Relaxed crystal structures

Mg2O(SO4) (I41/amd), no spin, relaxed in r2SCAN:
{"group": "I4_1/amd", "origin": 2, "cell": {"a": 5.438, "c": 12.02}, "sites": [["Mg", "8c", 0, 0, 0], ["S", "4b", 0, 0.25, 0.375], ["O", "4a", 0, 0.75, 0.125], ["O", "16h", 0, 0.0251, 0.3066]]}

CuCrO(PO4) (C2/c), relaxed in r2SCANh:
{"group": "C2/c", "cell": {"a": 7.247, "b": 7.961, "c": 6.907, "beta": 120.72}, "sites": [["Cu", "4a", 0, 0, 0], ["Cr", "4d", 0.25, 0.25, 0.5], ["P", "4e", 0, 0.5998, 0.25], ["O", "4e", 0, 0.1307, 0.25], ["O", "8f", 0.1939, 0.4806, 0.3757], ["O", "8f", 0.9581, 0.7116, 0.4009]]}

CuFeO(PO4) (C2/c), relaxed in r2SCANh:
{"group": "C2/c", "cell": {"a": 7.906, "b": 7.238, "c": 7, "beta": 121.29}, "sites": [["Cu", "4a", 0, 0, 0], ["Fe", "4d", 0.25, 0.25, 0.5], ["P", "4e", 0, 0.6323, 0.25], ["O", "4e", 0, 0.137, 0.25], ["O", "8f", 0.1695, 0.5133, 0.4209], ["O", "8f", 0.9128, 0.7624, 0.3523]]}

CuMnO(PO4) (C2/c), relaxed in r2SCANh:
{"group": "C2/c", "cell": {"a": 8.282, "b": 7.111, "c": 7.224, "beta": 125.75}, "sites": [["Cu", "4a", 0, 0, 0], ["Mn", "4d", 0.25, 0.25, 0.5], ["P", "4e", 0, 0.6319, 0.25], ["O", "4e", 0, 0.1422, 0.25], ["O", "8f", 0.1783, 0.5073, 0.4177], ["O", "8f", 0.9311, 0.7564, 0.3641]]}

CuFeO(PO4) (Pnma), relaxed in r2SCANh:
{"group": "Pnma", "cell": {"a": 7.579, "b": 6.378, "c": 7.122}, "sites": [["Cu", "4a", 0, 0, 0], ["Fe", "4c", 0.1779, 0.25, 0.7119], ["P", "4c", 0.3908, 0.25, 0.1305], ["O", "4c", 0.4123, 0.25, 0.6287], ["O", "4c", 0.2345, 0.25, 0.9962], ["O", "4c", 0.0661, 0.25, 0.4708], ["O", "8d", 0.3765, 0.056, 0.2596]]}

CuFeO(AsO4) (C2/c), relaxed in r2SCANh:
{"group": "C2/c", "cell": {"a": 8.107, "b": 7.438, "c": 7.088, "beta": 121.44}, "sites": [["Cu", "4a", 0, 0, 0], ["Fe", "4d", 0.25, 0.25, 0.5], ["As", "4e", 0, 0.6335, 0.25], ["O", "4e", 0, 0.1412, 0.25], ["O", "8f", 0.1791, 0.509, 0.442], ["O", "8f", 0.8972, 0.776, 0.3452]]}
